Relaxed crystal structures

Pt5Ag2In (P4/mmm), relaxed in r2SCAN:
{"group": "P4/mmm", "cell": {"a": 4.02, "c": 8.028}, "sites": [["In", "1a", 0, 0, 0], ["Pt", "1c", 0.5, 0.5, 0], ["Pt", "4i", 0, 0.5, 0.2449], ["Ag", "1b", 0, 0, 0.5], ["Ag", "1d", 0.5, 0.5, 0.5]]}

AgPdO2 (I41/amd), relaxed in r2SCAN:
{"group": "I4_1/amd", "origin": 2, "cell": {"a": 6.305, "c": 10.895}, "sites": [["Pd", "8c", 0, 0, 0], ["Ag", "8d", 0, 0, 0.5], ["O", "16g", 0.7641, 0.0141, 0.875]]}

Pt4Ag3In (R-3m), relaxed in r2SCAN:
{"group": "R-3m", "cell": {"a": 5.677, "c": 14.061}, "sites": [["In", "3a", 0, 0, 0], ["Ag", "9e", 0.5, 0, 0], ["Pt", "3b", 0, 0, 0.5], ["Pt", "9d", 0.5, 0, 0.5]]}

Ag3Pt3O8 (P41212), relaxed in r2SCAN:
{"group": "P4_12_12", "cell": {"a": 9.142, "c": 8.861}, "sites": [["Ag", "4a", 0.1162, 0.1162, 0], ["Ag", "8b", 0.0203, 0.7745, 0.1546], ["Pt", "4a", 0.6455, 0.6455, 0], ["Pt", "8b", 0.105, 0.3728, 0.2636], ["O", "8b", 0.0749, 0.1535, 0.2437], ["O", "8b", 0.0886, 0.3784, 0.0388], ["O", "8b", 0.1215, 0.6313, 0.7449], ["O", "8b", 0.134, 0.8227, 0.5233]]}
